Relaxed structures from a DFT study of N on Si's site in Si3N4 (P63/m)

They can include metastable forms and reference structures, such as a clean host or a free molecule. Learned potentials proposed many of the starting structures, and made any amorphous part.

A periodic cell (N97Si71, charge -3), relaxed in HSE06:
168
Lattice="0 -13.173 0 11.4082 -6.5865 0 -3.8027 6.5865 11.6245" pbc="T T T"
N 8.645 -15.353 0.719
Si 5.353 -14.713 0.718
Si 10.028 -14.305 0.722
N 5.268 -12.958 0.719
N 1.382 -11.155 0.692
N 8.982 -11.19 0.726
Si -0.198 -10.491 0.712
Si 7.387 -10.504 0.718
N -0.003 -8.764 0.718
N 4.815 -8.758 0.746
N 7.601 -8.787 0.719
Si 1.587 -8.08 0.728
Si 9.203 -8.115 0.735
Si 6.226 -7.747 0.732
N 1.38 -6.36 0.733
N 9.007 -6.382 0.724
N 5.174 -4.732 0.724
Si 3.619 -3.851 0.73
N 1.067 -2.187 0.731
N 3.923 -2.272 0.75
N 0.862 -0.853 1.522
Si 2.144 -11.742 2.121
N 10.393 -17.576 2.171
Si 7.822 -15.844 2.171
N 6.284 -15.097 2.188
N 2.058 -13.477 2.187
N 9.995 -13.352 2.173
Si 5.179 -12.037 2.155
Si 9.851 -11.599 2.183
N 3.762 -11.039 2.179
N 6.572 -10.986 2.181
Si 3.987 -9.311 2.175
N 9.954 -8.624 2.203
N 2.429 -8.545 2.177
N 6.217 -6.81 2.196
Si 1.363 -5.38 2.182
Si 8.996 -5.435 2.175
Si 6.017 -5.082 2.166
N 2.806 -4.447 2.18
N 7.613 -4.395 2.178
N 0.007 -4.327 2.213
Si 0.25 -2.499 2.189
N 8.646 -15.366 3.628
Si 5.398 -14.7 3.609
Si 10.028 -14.319 3.613
N 5.192 -12.97 3.626
N 1.379 -11.178 3.621
N 8.969 -11.208 3.639
Si -0.203 -10.492 3.623
Si 7.387 -10.506 3.631
N 0 -8.774 3.619
N 4.807 -8.787 3.625
Si 1.59 -8.094 3.625
Si 9.181 -8.123 3.64
Si 6.208 -7.758 3.635
N 1.393 -6.375 3.63
N 9.02 -6.387 3.635
N 5.186 -4.616 3.625
Si 3.589 -3.908 3.608
Si 2.392 -1.201 3.624
N 7.585 -8.791 3.665
N 1.052 -2.268 3.73
N 3.811 -2.196 3.662
Si 5.171 -12.023 5.076
Si 2.201 -11.663 5.064
N 3.795 -10.979 5.09
N 6.578 -11.005 5.086
Si 4.003 -9.267 5.083
N 2.429 -8.546 5.081
N -1.423 -6.8 5.067
N 6.179 -6.796 5.084
Si 1.382 -5.435 5.084
Si 8.991 -5.432 5.081
Si -1.604 -5.079 5.089
Si 6.012 -5.065 5.074
N -0.014 -4.417 5.129
N 2.796 -4.428 5.082
N 7.606 -4.397 5.079
Si 0.205 -2.707 5.121
Si 7.821 -2.677 5.074
N -1.381 -1.978 5.101
N 6.239 -1.963 5.079
N 2.401 -0.21 5.085
N -1.015 2.173 5.08
N 8.628 -15.364 6.522
N 5.213 -12.967 6.535
N 1.376 -11.209 6.532
N 8.972 -11.204 6.536
Si -0.208 -10.498 6.537
Si 7.394 -10.5 6.536
N 0.003 -8.785 6.508
N 4.821 -8.764 6.531
N 7.601 -8.778 6.548
Si 1.591 -8.105 6.54
Si 9.196 -8.103 6.547
Si -1.384 -7.744 6.524
Si 6.219 -7.739 6.539
N 1.42 -6.382 6.538
N 9.01 -6.376 6.539
N 5.183 -4.607 6.532
Si 3.592 -3.911 6.529
N 3.805 -2.195 6.54
Si 5.398 -1.522 6.531
Si 2.421 -1.155 6.533
N 1.016 -2.178 6.567
N -1.414 -6.799 7.939
Si 5.183 -12.014 7.987
N 3.803 -10.975 7.984
N 6.576 -10.984 7.985
Si 4.014 -9.258 7.99
N 2.437 -8.554 7.983
N 6.183 -6.778 7.983
Si 1.382 -5.431 7.994
Si -1.597 -5.086 8.003
Si 6.02 -5.049 7.988
N -0.001 -4.39 7.999
N 2.789 -4.405 7.984
N 7.609 -4.381 7.982
Si 0.207 -2.676 8.013
Si 7.834 -2.659 7.996
N 6.236 -1.964 7.983
N -1.372 -1.947 8.001
N 2.406 -0.204 7.988
Si -2.417 1.167 7.996
Si 2.21 1.521 7.991
N -1.007 2.17 7.989
Si 7.397 -10.472 9.435
N 0.021 -8.782 9.389
N 4.837 -8.763 9.433
N 7.596 -8.751 9.445
Si 6.219 -7.717 9.446
N 1.455 -6.371 9.429
N 5.188 -4.601 9.442
N -2.427 -4.524 9.41
Si 3.59 -3.915 9.448
N 3.814 -2.198 9.433
Si 5.407 -1.517 9.446
Si 2.436 -1.157 9.441
N -2.412 0.223 9.446
N 5.214 0.21 9.437
N 1.382 1.959 9.443
N -2.767 4.428 9.42
Si 1.596 -8.1 9.453
Si -1.35 -7.694 9.486
N 1.02 -2.152 9.45
Si -2.216 -1.5 9.453
Si -0.203 2.695 9.459
N -1.282 -6.675 10.734
Si 5.189 -12.014 10.897
N 3.807 -10.977 10.889
N 6.582 -10.981 10.885
Si 4.016 -9.254 10.892
N 2.474 -8.519 10.879
N 6.191 -6.762 10.893
Si 1.334 -5.441 10.898
Si -1.575 -5.094 10.858
Si 6.039 -5.024 10.904
N 2.774 -4.408 10.889
N 0.008 -4.336 10.901
N 7.627 -4.343 10.905
Si 0.211 -2.651 10.907
N -1.366 -1.92 10.901
N 6.24 -1.949 10.895
N 2.419 -0.223 10.892
Si -2.411 1.188 10.906
Si 2.212 1.504 10.905
N -0.995 2.156 10.893
Si -3.534 3.987 10.914

A periodic cell (N97Si71, charge -3), relaxed in HSE06:
168
Lattice="0 -13.173 0 11.4082 -6.5865 0 -3.8027 6.5865 11.6245" pbc="T T T"
N 4.202 -13.954 0.256
N 8.637 -15.377 0.727
Si 9.999 -14.342 0.726
Si 2.449 -14.196 0.696
N 8.988 -11.198 0.725
N 1.399 -11.141 0.73
Si -0.199 -10.479 0.728
Si 7.387 -10.514 0.728
N 0.009 -8.761 0.724
N 4.834 -8.783 0.725
N 7.6 -8.792 0.735
Si 1.605 -8.096 0.723
Si 9.202 -8.132 0.733
Si 6.225 -7.73 0.725
N 1.447 -6.367 0.723
N 9.074 -6.41 0.733
N 5.188 -4.652 0.727
Si 3.692 -3.793 0.71
N 0.997 -2.125 0.725
N 5.24 -13.04 0.76
N 3.771 -2.093 0.83
N 10.421 -17.594 2.182
Si 7.77 -15.844 2.189
N 10.002 -13.375 2.177
N 2.306 -13.329 2.22
Si 5.169 -12.082 2.201
Si 9.835 -11.652 2.173
Si 2.206 -11.62 2.195
N 3.808 -10.979 2.207
N 6.578 -11.032 2.174
Si 4.027 -9.274 2.183
N 10.024 -8.588 2.192
N 2.45 -8.542 2.174
N 6.204 -6.788 2.183
Si 1.43 -5.391 2.16
Si 9.014 -5.444 2.177
Si 6.039 -5.025 2.179
N 0.019 -4.385 2.173
N 7.652 -4.428 2.179
N 2.812 -4.343 2.15
Si 0.23 -2.659 2.162
N 6.251 -15.31 2.352
N 8.69 -15.393 3.65
Si 5.424 -14.731 3.609
Si 10.029 -14.332 3.628
N 8.983 -11.202 3.624
Si -0.211 -10.473 3.637
Si 7.385 -10.517 3.623
N 0.023 -8.758 3.623
N 4.826 -8.763 3.64
N 7.6 -8.796 3.636
Si 1.611 -8.085 3.621
Si 9.195 -8.122 3.635
Si 6.226 -7.738 3.629
N 1.444 -6.355 3.613
N 9.037 -6.396 3.639
N 5.156 -4.659 3.643
Si 3.604 -3.879 3.623
N 1.012 -2.167 3.635
Si 2.422 -1.142 3.629
N 5.189 -12.98 3.67
N 1.381 -11.153 3.654
N 3.79 -2.177 3.699
Si 5.171 -12.028 5.096
Si 2.205 -11.641 5.095
N 3.799 -10.969 5.106
N 6.584 -11.005 5.086
Si 4.01 -9.254 5.097
N 2.433 -8.535 5.076
N -1.412 -6.785 5.08
N 6.205 -6.801 5.092
Si 1.389 -5.418 5.074
Si 8.984 -5.427 5.08
Si -1.59 -5.064 5.076
Si 6.008 -5.071 5.082
N -0.001 -4.387 5.074
N 2.783 -4.395 5.082
N 7.598 -4.394 5.083
Si 0.214 -2.672 5.079
Si 7.8 -2.664 5.063
N -1.379 -1.979 5.093
N 6.228 -1.953 5.14
N 2.372 -0.192 5.097
N -1.016 2.175 5.086
N 8.617 -15.361 6.535
N 1.365 -11.199 6.546
N 8.982 -11.187 6.522
Si -0.217 -10.486 6.541
Si 7.391 -10.499 6.535
N -0.01 -8.771 6.515
N 7.605 -8.782 6.544
Si 1.588 -8.094 6.537
Si 9.197 -8.105 6.542
Si -1.399 -7.742 6.531
Si 6.214 -7.749 6.546
N 1.4 -6.367 6.52
N 9.019 -6.38 6.537
N 5.166 -4.628 6.539
Si 3.589 -3.901 6.536
N 1.018 -2.175 6.537
Si 2.421 -1.148 6.541
N 5.197 -12.956 6.564
N 4.812 -8.762 6.551
N 3.798 -2.188 6.563
Si 5.392 -1.511 6.555
Si 5.172 -12.005 8.01
N 3.789 -10.97 8.008
N 6.589 -10.997 7.99
Si 3.973 -9.236 8.027
N 2.399 -8.535 7.965
N -1.454 -6.78 7.97
N 6.198 -6.793 7.992
Si 1.388 -5.443 7.993
Si -1.593 -5.054 7.979
Si 6.005 -5.074 7.99
N 0.004 -4.393 7.975
N 2.784 -4.406 7.988
N 7.595 -4.409 7.98
Si 0.217 -2.681 7.991
Si 7.801 -2.693 7.98
N -1.36 -1.954 7.99
N 6.217 -1.988 8.002
N 2.388 -0.208 7.998
Si -2.417 1.158 7.993
Si 2.198 1.524 8.004
N -1.025 2.183 7.988
Si 7.395 -10.469 9.437
N -0.058 -8.756 9.423
N 4.883 -8.801 9.432
N 7.626 -8.757 9.446
Si -1.451 -7.731 9.433
Si 6.225 -7.746 9.448
N 1.429 -6.382 9.423
N 5.175 -4.622 9.446
N -2.411 -4.527 9.406
N 1.023 -2.196 9.449
N 5.238 0.192 9.447
N 1.342 1.932 9.438
Si -0.214 2.707 9.449
N -2.81 4.366 9.422
Si 1.578 -8.132 9.531
Si 3.581 -3.923 9.454
N 3.794 -2.203 9.457
Si -2.19 -1.51 9.452
Si 5.391 -1.534 9.453
Si 2.417 -1.151 9.458
N -2.363 0.219 9.453
N 2.443 -8.795 10.724
N -1.765 -6.756 10.807
Si 5.222 -12.039 10.908
N 3.861 -11.026 10.908
N 6.627 -11.01 10.895
Si 3.975 -9.274 10.889
N 6.199 -6.79 10.898
Si 1.394 -5.515 10.914
Si -1.633 -5.057 10.87
Si 6.027 -5.067 10.899
N -0.005 -4.444 10.894
N 2.776 -4.43 10.906
N 7.618 -4.391 10.902
Si 0.221 -2.726 10.903
Si 7.826 -2.662 10.911
N -1.352 -1.972 10.9
N 6.215 -2.002 10.898
N 2.398 -0.196 10.898
Si -2.381 1.186 10.906
Si 2.239 1.573 10.896
N -0.997 2.22 10.914

A periodic cell (N97Si71, charge -4, net moment 1 μB), relaxed in HSE06:
168
Lattice="0 -13.173 0 11.4082 -6.5865 0 -3.8027 6.5865 11.6245" pbc="T T T"
N 0.734 -0.911 0.037
N 8.643 -15.358 0.717
Si 5.352 -14.71 0.722
Si 10.031 -14.321 0.714
N 5.273 -12.956 0.721
N 1.418 -11.164 0.721
N 8.978 -11.2 0.727
Si -0.158 -10.518 0.723
Si 7.388 -10.5 0.732
N 0.001 -8.776 0.724
N 7.599 -8.783 0.743
N 4.813 -8.728 0.723
Si 1.587 -8.088 0.722
Si 9.207 -8.121 0.712
Si 6.229 -7.738 0.726
N 1.38 -6.364 0.717
N 9.005 -6.387 0.721
N 5.17 -4.732 0.725
Si 3.61 -3.849 0.719
N 3.924 -2.273 0.713
N 1.031 -2.261 0.755
N 10.4 -17.58 2.178
Si 7.817 -15.843 2.167
N 6.276 -15.106 2.188
N 9.986 -13.369 2.168
Si 5.136 -12.028 2.17
Si 2.231 -11.683 2.184
Si 9.828 -11.635 2.176
N 6.578 -10.993 2.186
N 3.818 -10.921 2.186
Si 4.015 -9.237 2.176
N 10.028 -8.554 2.188
N 2.437 -8.508 2.179
N 6.228 -6.805 2.193
Si 1.388 -5.414 2.173
Si 9.001 -5.43 2.169
Si 6.016 -5.08 2.164
N 0.005 -4.38 2.199
N 2.8 -4.439 2.18
N 7.614 -4.394 2.173
Si 0.241 -2.644 2.185
N 2.535 -13.261 2.348
N 8.639 -15.363 3.623
Si 5.393 -14.689 3.611
Si 10.02 -14.317 3.617
N 5.263 -12.958 3.644
N 8.983 -11.202 3.638
Si -0.2 -10.483 3.631
Si 7.393 -10.506 3.629
N -0.008 -8.761 3.622
N 4.821 -8.739 3.64
Si 1.588 -8.098 3.629
Si 9.205 -8.107 3.631
Si 6.237 -7.746 3.638
N 1.395 -6.375 3.634
N 9.019 -6.379 3.631
N 5.18 -4.629 3.623
Si 3.593 -3.894 3.609
Si 2.443 -1.113 3.584
N 1.386 -11.113 3.654
N 7.612 -8.787 3.653
N 1.027 -2.171 3.663
N 3.817 -2.199 3.68
Si 5.19 -12.018 5.081
Si 2.208 -11.674 5.065
N 3.807 -10.98 5.09
N 6.593 -10.988 5.097
Si 4.009 -9.266 5.079
N 2.433 -8.539 5.085
N -1.424 -6.791 5.067
N 6.204 -6.794 5.091
Si 1.38 -5.427 5.083
Si 8.991 -5.428 5.08
Si -1.593 -5.065 5.102
Si 6.01 -5.067 5.072
N -0.001 -4.389 5.1
N 2.788 -4.416 5.077
N 7.602 -4.4 5.065
Si 0.224 -2.668 5.09
Si 7.811 -2.682 5.064
N -1.373 -1.967 5.093
N 6.233 -1.973 5.078
N 2.379 -0.215 5.132
N -1.018 2.178 5.084
N 8.619 -15.381 6.504
N 5.226 -12.967 6.539
N 1.382 -11.197 6.538
Si -0.203 -10.499 6.54
Si 7.412 -10.502 6.549
N -0.002 -8.783 6.513
N 4.821 -8.764 6.533
N 7.608 -8.779 6.548
Si 1.587 -8.106 6.54
Si 9.202 -8.104 6.543
Si -1.403 -7.755 6.52
Si 6.224 -7.746 6.54
N 1.412 -6.38 6.536
N 9.023 -6.378 6.535
N 5.171 -4.62 6.525
Si 3.586 -3.904 6.526
N 3.8 -2.192 6.55
Si 5.396 -1.525 6.528
N 8.993 -11.197 6.557
N 1.014 -2.188 6.562
Si 2.41 -1.153 6.55
N -1.463 -6.815 7.93
N 7.598 -4.406 7.949
Si 5.189 -12.02 7.993
N 3.803 -10.984 7.989
N 6.579 -10.983 7.993
Si 4.013 -9.266 7.989
N 2.432 -8.558 7.985
N 6.182 -6.791 7.984
Si 1.384 -5.434 7.997
Si 6.009 -5.064 7.981
N 0.002 -4.402 7.999
N 2.782 -4.406 7.976
Si 0.201 -2.693 8.006
Si 7.83 -2.686 7.981
N -1.373 -1.958 7.997
N 6.225 -1.985 7.977
N 2.374 -0.205 8.009
Si -2.415 1.164 7.994
Si 2.2 1.525 7.998
N -1.006 2.175 7.992
Si -1.585 -5.11 8.052
N 4.838 -8.772 9.431
N 7.599 -8.761 9.446
N 0.003 -8.731 9.426
Si 6.221 -7.726 9.447
N 1.486 -6.369 9.436
N -2.438 -4.573 9.446
N 5.163 -4.627 9.427
Si 3.583 -3.916 9.439
N 3.776 -2.201 9.411
Si 5.374 -1.544 9.434
Si 2.402 -1.167 9.447
N -2.406 0.215 9.44
N 5.223 0.196 9.439
N 1.374 1.992 9.448
N -2.742 4.357 9.371
Si 7.401 -10.485 9.453
Si 1.598 -8.098 9.459
Si -1.4 -7.651 9.514
N 1.001 -2.189 9.458
Si -2.213 -1.507 9.453
Si -0.224 2.73 9.467
Si 5.196 -12.021 10.897
N 3.809 -10.983 10.887
N 6.586 -10.985 10.9
Si 4.017 -9.259 10.891
N 2.48 -8.518 10.882
N 6.184 -6.77 10.892
Si 1.376 -5.438 10.906
Si -1.595 -5.254 10.875
Si 6.043 -5.016 10.889
N -0.007 -4.415 10.928
N 2.781 -4.391 10.894
N 7.606 -4.343 10.853
Si 0.189 -2.71 10.915
Si 7.841 -2.508 10.895
N 6.118 -2.083 10.868
N -1.37 -1.942 10.899
N 2.415 -0.216 10.886
Si -2.438 1.207 10.891
Si 2.206 1.512 10.901
N -1 2.15 10.891
N -1.913 -6.948 11.011

A periodic cell (N97Si71, charge -4, net moment 1 μB), relaxed in HSE06:
168
Lattice="0 -13.173 0 11.4082 -6.5865 0 -3.8027 6.5865 11.6245" pbc="T T T"
N 4.228 -13.267 0.246
N 8.633 -15.376 0.724
Si 9.992 -14.343 0.724
Si 2.694 -14.219 0.679
N 1.405 -11.154 0.73
N 8.957 -11.206 0.724
Si -0.194 -10.495 0.729
Si 7.359 -10.503 0.711
N -0.004 -8.776 0.723
N 7.595 -8.781 0.727
N 4.818 -8.744 0.72
Si 1.581 -8.094 0.716
Si 9.197 -8.125 0.729
Si 6.227 -7.719 0.721
N 1.364 -6.382 0.717
N 9.052 -6.4 0.732
N 5.16 -4.708 0.725
Si 3.59 -3.934 0.727
N 0.965 -2.093 0.721
N 3.64 -2.346 0.781
N 5.366 -12.815 0.86
Si 0.228 -2.644 2.132
N 10.418 -17.604 2.179
Si 7.764 -15.832 2.187
N 9.989 -13.375 2.178
N 2.369 -13.346 2.213
Si 2.222 -11.647 2.187
Si 9.814 -11.646 2.172
N 3.804 -10.944 2.23
N 6.599 -10.945 2.22
Si 4.014 -9.24 2.177
N 10.007 -8.582 2.194
N 2.434 -8.523 2.168
N 6.218 -6.787 2.187
Si 1.365 -5.433 2.174
Si 9 -5.435 2.173
Si 6.028 -5.028 2.168
N 2.801 -4.52 2.202
N -0.009 -4.382 2.178
N 7.639 -4.416 2.174
N 6.266 -15.257 2.345
Si 5.209 -11.969 2.304
Si 5.413 -14.718 3.597
Si 10.027 -14.335 3.628
N 1.38 -11.171 3.644
N 8.981 -11.196 3.638
Si -0.211 -10.49 3.632
N 0.01 -8.777 3.618
N 4.818 -8.74 3.638
Si 1.59 -8.097 3.62
Si 9.201 -8.102 3.636
Si 6.227 -7.724 3.633
N 1.363 -6.385 3.633
N 9.034 -6.38 3.636
N 5.165 -4.65 3.638
Si 3.593 -3.906 3.605
N 1.007 -2.17 3.625
Si 2.426 -1.156 3.609
N 8.69 -15.396 3.651
N 5.199 -12.956 3.71
Si 7.407 -10.476 3.656
N 7.608 -8.765 3.669
N 3.788 -2.197 3.689
Si 5.177 -12.014 5.13
Si 2.207 -11.648 5.088
N 3.799 -10.963 5.115
N 6.584 -10.982 5.106
Si 4.007 -9.248 5.092
N 2.427 -8.539 5.066
N -1.421 -6.786 5.08
N 6.202 -6.788 5.096
Si 1.377 -5.422 5.07
Si 8.98 -5.418 5.077
Si -1.59 -5.064 5.083
Si 6.007 -5.059 5.078
N -0.005 -4.382 5.079
N 2.779 -4.409 5.076
N 7.598 -4.386 5.082
Si 0.214 -2.668 5.068
Si 7.794 -2.655 5.061
N -1.376 -1.967 5.092
N 6.224 -1.946 5.136
N 2.376 -0.197 5.085
N -1.013 2.169 5.085
N 8.613 -15.359 6.535
N 1.366 -11.198 6.539
N 8.981 -11.186 6.53
Si -0.218 -10.489 6.542
N -0.014 -8.774 6.505
N 4.814 -8.756 6.542
Si 1.582 -8.094 6.524
Si 9.197 -8.097 6.538
Si -1.403 -7.743 6.531
Si 6.214 -7.74 6.545
N 1.397 -6.369 6.511
N 9.011 -6.375 6.529
N 5.164 -4.619 6.533
Si 3.585 -3.894 6.521
N 1.015 -2.166 6.529
N 3.797 -2.181 6.55
Si 2.42 -1.142 6.53
N 5.202 -12.953 6.581
Si 7.394 -10.49 6.552
N 7.605 -8.774 6.555
Si 5.391 -1.508 6.552
N 2.405 -8.546 7.94
Si 5.17 -12.001 8.021
N 3.792 -10.965 8.004
N 6.587 -10.995 7.998
Si 3.981 -9.236 8.017
N -1.453 -6.785 7.967
N 6.188 -6.789 7.99
Si 1.393 -5.432 7.974
Si -1.591 -5.059 7.987
Si 5.997 -5.068 7.987
N 0.002 -4.386 7.962
N 2.777 -4.382 7.967
N 7.587 -4.402 7.97
Si 0.215 -2.674 7.984
Si 7.799 -2.686 7.986
N -1.367 -1.953 7.985
N 6.217 -1.977 8.002
N 2.393 -0.195 7.983
Si -2.43 1.162 7.985
Si 2.199 1.535 8
N -1.026 2.174 7.986
Si 7.393 -10.481 9.447
N -0.044 -8.764 9.401
N 4.88 -8.803 9.425
N 7.614 -8.769 9.447
Si -1.438 -7.744 9.436
Si 6.219 -7.746 9.445
N 1.455 -6.371 9.379
N 5.16 -4.619 9.437
N -2.42 -4.549 9.413
Si 3.569 -3.908 9.442
N 1.013 -2.154 9.432
N 3.792 -2.189 9.431
Si -2.209 -1.511 9.441
Si 2.421 -1.138 9.443
N -2.431 0.203 9.425
N 1.351 1.947 9.436
N -2.809 4.364 9.425
Si 1.593 -8.12 9.487
Si 5.385 -1.526 9.451
N 5.227 0.202 9.454
Si -0.222 2.694 9.463
N 2.45 -8.689 10.729
N -1.682 -6.774 10.808
N -0.019 -4.366 10.849
Si 5.198 -12.024 10.913
N 3.837 -11.003 10.906
N 6.618 -11.017 10.901
Si 3.954 -9.246 10.889
N 6.185 -6.79 10.895
Si 1.328 -5.506 10.896
Si -1.607 -5.07 10.873
Si 6.004 -5.062 10.895
N 2.753 -4.392 10.874
N 7.59 -4.386 10.89
Si 0.21 -2.676 10.888
Si 7.826 -2.647 10.932
N 6.2 -1.998 10.891
N -1.367 -1.935 10.892
N 2.411 -0.195 10.887
Si -2.439 1.158 10.887
Si 2.222 1.565 10.903
N -1.009 2.086 10.873
